Relaxed structures: F-43m ScNiBi(110) on Fd-3m Si(110)

3 cells of ScNiBi(110) on 4 of Si(110), with [1-1-2] along [1-10]; the film is strained by +1.2% and +1.2% in the plane and −0.7% along its normal. The learned potential PET-MAD placed the film on the substrate, for up to three pairs of terminations. DFT then relaxed up to 6 Å on each side of the interface, with the rest of the substrate held and the rest of the film rigid, and the same atoms of each slab alone.

The interface (33 Bi, 8 H, 33 Ni, 33 Sc and 96 Si atoms), relaxed in r2SCAN+rVV10:
203
Lattice="7.6806 0 0 0 10.862 0 0 0 60.48" pbc="T T F"
H 0.008 2.223 7.077
H 3.848 2.223 7.077
H 1.932 4.58 7.077
H 5.772 4.58 7.077
H 0.008 7.654 7.077
H 3.848 7.654 7.077
H 1.932 10.011 7.077
H 5.772 10.011 7.077
Si 1.927 0.02 8.293
Si 5.768 0.02 8.293
Si 0.008 1.355 8.294
Si 3.849 1.355 8.294
Si 1.927 5.451 8.293
Si 5.768 5.451 8.293
Si 0.008 6.786 8.294
Si 3.849 6.786 8.294
Si 0.006 2.723 10.193
Si 3.846 2.723 10.193
Si 1.927 4.077 10.192
Si 5.767 4.077 10.192
Si 0.006 8.154 10.193
Si 3.846 8.154 10.193
Si 1.927 9.508 10.192
Si 5.767 9.508 10.192
Si 1.922 0.004 12.107
Si 5.763 0.004 12.107
Si 0.004 1.359 12.106
Si 3.844 1.359 12.106
Si 1.922 5.435 12.107
Si 5.763 5.435 12.107
Si 0.004 6.79 12.106
Si 3.844 6.79 12.106
Si 0 2.716 14.021
Si 3.84 2.716 14.021
Si 1.92 4.073 14.021
Si 5.76 4.073 14.021
Si 0 8.146 14.021
Si 3.84 8.146 14.021
Si 1.92 9.504 14.021
Si 5.76 9.504 14.021
Si 1.92 0 15.941
Si 5.76 0 15.941
Si 0 1.358 15.941
Si 3.84 1.358 15.941
Si 1.92 5.431 15.941
Si 5.76 5.431 15.941
Si 0 6.789 15.941
Si 3.84 6.789 15.941
Si 0 2.716 17.861
Si 3.84 2.716 17.861
Si 1.92 4.073 17.861
Si 5.76 4.073 17.861
Si 0 8.146 17.861
Si 3.84 8.146 17.861
Si 1.92 9.504 17.861
Si 5.76 9.504 17.861
Si 1.92 0 19.781
Si 5.76 0 19.781
Si 0 1.358 19.781
Si 3.84 1.358 19.781
Si 1.92 5.431 19.781
Si 5.76 5.431 19.781
Si 0 6.789 19.781
Si 3.84 6.789 19.781
Si 0 2.716 21.701
Si 3.84 2.716 21.701
Si 1.92 4.073 21.701
Si 5.76 4.073 21.701
Si 0 8.146 21.701
Si 3.84 8.146 21.701
Si 1.92 9.504 21.701
Si 5.76 9.504 21.701
Si 1.92 0 23.621
Si 5.76 0 23.621
Si 0 1.358 23.621
Si 3.84 1.358 23.621
Si 1.92 5.431 23.621
Si 5.76 5.431 23.621
Si 0 6.789 23.621
Si 3.84 6.789 23.621
Si 3.824 2.741 25.502
Si 3.837 8.182 25.526
Si 1.881 9.483 25.524
Si 5.794 9.481 25.528
Si 7.679 2.727 25.576
Si 1.913 4.1 25.569
Si 5.753 4.094 25.566
Si 0.001 8.092 25.553
Si 3.825 1.246 27.273
Si 1.88 10.836 27.429
Si 5.765 10.85 27.414
Si 7.668 1.379 27.517
Si 1.963 5.459 27.525
Si 5.704 5.5 27.485
Si 0.004 6.768 27.525
Si 3.815 6.902 27.486
Si 5.585 3.949 29.219
Si 3.914 2.296 29.297
Si 0.05 2.907 29.345
Si 2.146 3.916 29.29
Si 7.62 8.275 29.334
Si 1.932 9.555 29.406
Si 3.849 8.072 29.531
Si 5.76 9.749 29.475
Sc 5.993 1.995 31.222
Ni 1.339 3.292 31.307
Sc 1.526 6.124 31.371
Bi 1.223 0.504 31.525
Bi 4.091 4.454 31.613
Ni 3.958 7.046 31.571
Sc 3.916 9.7 31.601
Ni 6.394 10.409 31.607
Bi 6.522 7.73 31.782
Sc 2.693 2.332 33.611
Bi 0.14 4.115 33.553
Ni 5.23 3.237 33.673
Ni 2.649 10.536 33.726
Bi 5.231 0.539 33.775
Ni 0.233 6.809 33.758
Bi 2.719 7.795 33.752
Sc 0.161 9.584 33.776
Sc 5.33 5.958 33.862
Ni 1.416 3.248 35.835
Bi 1.413 0.566 35.895
Sc 6.558 2.373 35.856
Bi 3.967 4.131 35.872
Sc 1.436 5.927 35.877
Ni 4.005 6.858 35.917
Bi 6.564 7.786 35.911
Sc 3.969 9.588 35.902
Ni 6.547 10.493 35.912
Bi 5.261 0.536 38.053
Sc 2.708 2.342 38.052
Ni 5.271 3.246 38.05
Bi 0.141 4.157 38.053
Sc 5.269 5.962 38.052
Ni 0.151 6.867 38.05
Bi 2.701 7.778 38.053
Sc 0.148 9.583 38.052
Ni 2.711 10.487 38.05
Bi 1.421 0.536 40.227
Sc 6.549 2.342 40.226
Ni 1.431 3.246 40.225
Bi 3.981 4.157 40.227
Sc 1.428 5.962 40.226
Ni 3.991 6.867 40.225
Bi 6.541 7.778 40.227
Sc 3.989 9.583 40.226
Ni 6.551 10.487 40.225
Bi 5.261 0.536 42.401
Sc 2.708 2.342 42.4
Ni 5.271 3.246 42.399
Bi 0.141 4.157 42.401
Sc 5.269 5.962 42.4
Ni 0.151 6.867 42.399
Bi 2.701 7.778 42.401
Sc 0.148 9.583 42.4
Ni 2.711 10.487 42.399
Bi 1.421 0.536 44.576
Sc 6.549 2.342 44.575
Ni 1.431 3.246 44.573
Bi 3.981 4.157 44.576
Sc 1.428 5.962 44.575
Ni 3.991 6.867 44.573
Bi 6.541 7.778 44.576
Sc 3.989 9.583 44.575
Ni 6.551 10.487 44.573
Bi 5.261 0.536 46.75
Sc 2.708 2.342 46.749
Ni 5.271 3.246 46.748
Bi 0.141 4.157 46.75
Sc 5.269 5.962 46.749
Ni 0.151 6.867 46.748
Bi 2.701 7.778 46.75
Sc 0.148 9.583 46.749
Ni 2.711 10.487 46.748
Bi 1.418 0.538 48.916
Sc 6.55 2.34 48.903
Ni 1.436 3.242 48.896
Bi 3.978 4.159 48.916
Sc 1.429 5.961 48.903
Ni 3.997 6.862 48.896
Bi 6.539 7.78 48.916
Sc 3.989 9.582 48.903
Ni 6.557 10.483 48.896
Bi 5.243 0.547 51.055
Sc 2.705 2.341 51.127
Ni 5.265 3.249 51.09
Bi 0.123 4.168 51.055
Sc 5.265 5.962 51.127
Ni 0.145 6.87 51.09
Bi 2.683 7.789 51.055
Sc 0.145 9.583 51.127
Ni 2.705 10.491 51.09
Sc 6.642 2.272 53.119
Ni 1.51 3.186 53.054
Sc 1.522 5.893 53.119
Ni 4.07 6.807 53.054
Sc 4.082 9.514 53.119
Ni 6.63 10.428 53.054
Bi 1.456 0.509 53.43
Bi 4.017 4.129 53.43
Bi 6.577 7.75 53.43

The strained slab of F-43m ScNiBi(110) alone (33 Bi, 33 Ni and 33 Sc atoms), relaxed in r2SCAN+rVV10:
99
Lattice="7.6806 0 0 0 10.862 0 0 0 35.84" pbc="T T F"
Bi 1.496 0.485 6.88
Bi 4.056 4.106 6.88
Bi 6.617 7.726 6.88
Sc 6.649 2.269 7.224
Sc 1.528 5.89 7.224
Sc 4.088 9.511 7.224
Ni 1.48 3.211 7.275
Ni 4.04 6.832 7.275
Ni 6.601 10.452 7.275
Sc 2.688 2.356 9.195
Ni 5.288 3.229 9.234
Sc 5.248 5.976 9.195
Ni 0.168 6.85 9.234
Sc 0.128 9.597 9.195
Ni 2.728 10.47 9.234
Bi 5.222 0.563 9.271
Bi 0.102 4.183 9.271
Bi 2.662 7.804 9.271
Bi 1.41 0.543 11.391
Sc 6.542 2.344 11.417
Ni 1.411 3.257 11.419
Bi 3.97 4.164 11.391
Sc 1.422 5.965 11.417
Ni 3.971 6.877 11.419
Bi 6.531 7.785 11.391
Sc 3.982 9.586 11.417
Ni 6.531 10.498 11.419
Bi 5.241 0.548 13.572
Sc 2.688 2.354 13.571
Ni 5.25 3.258 13.57
Bi 0.12 4.169 13.572
Sc 5.248 5.975 13.571
Ni 0.13 6.879 13.57
Bi 2.68 7.79 13.572
Sc 0.127 9.595 13.571
Ni 2.69 10.499 13.57
Bi 1.4 0.548 15.747
Sc 6.528 2.354 15.746
Ni 1.41 3.258 15.744
Bi 3.96 4.169 15.747
Sc 1.407 5.975 15.746
Ni 3.97 6.879 15.744
Bi 6.521 7.79 15.747
Sc 3.968 9.595 15.746
Ni 6.53 10.499 15.744
Bi 5.241 0.548 17.921
Sc 2.688 2.354 17.92
Ni 5.25 3.258 17.919
Bi 0.12 4.169 17.921
Sc 5.248 5.975 17.92
Ni 0.13 6.879 17.919
Bi 2.68 7.79 17.921
Sc 0.127 9.595 17.92
Ni 2.69 10.499 17.919
Bi 1.4 0.548 20.095
Sc 6.528 2.354 20.094
Ni 1.41 3.258 20.093
Bi 3.96 4.169 20.095
Sc 1.407 5.975 20.094
Ni 3.97 6.879 20.093
Bi 6.521 7.79 20.095
Sc 3.968 9.595 20.094
Ni 6.53 10.499 20.093
Bi 5.241 0.548 22.27
Sc 2.688 2.354 22.269
Ni 5.25 3.258 22.267
Bi 0.12 4.169 22.27
Sc 5.248 5.975 22.269
Ni 0.13 6.879 22.267
Bi 2.68 7.79 22.27
Sc 0.127 9.595 22.269
Ni 2.69 10.499 22.267
Bi 1.397 0.551 24.435
Sc 6.529 2.353 24.422
Ni 1.416 3.254 24.415
Bi 3.958 4.171 24.435
Sc 1.408 5.973 24.422
Ni 3.976 6.875 24.415
Bi 6.518 7.792 24.435
Sc 3.969 9.594 24.422
Ni 6.536 10.495 24.415
Bi 5.222 0.56 26.575
Sc 2.684 2.353 26.646
Ni 5.244 3.261 26.61
Bi 0.102 4.18 26.575
Sc 5.244 5.974 26.646
Ni 0.124 6.882 26.61
Bi 2.662 7.801 26.575
Sc 0.124 9.595 26.646
Ni 2.684 10.503 26.61
Sc 6.621 2.285 28.638
Ni 1.489 3.199 28.573
Sc 1.501 5.905 28.638
Ni 4.049 6.819 28.573
Sc 4.061 9.526 28.638
Ni 6.609 10.44 28.573
Bi 1.436 0.521 28.949
Bi 3.996 4.141 28.949
Bi 6.556 7.762 28.949
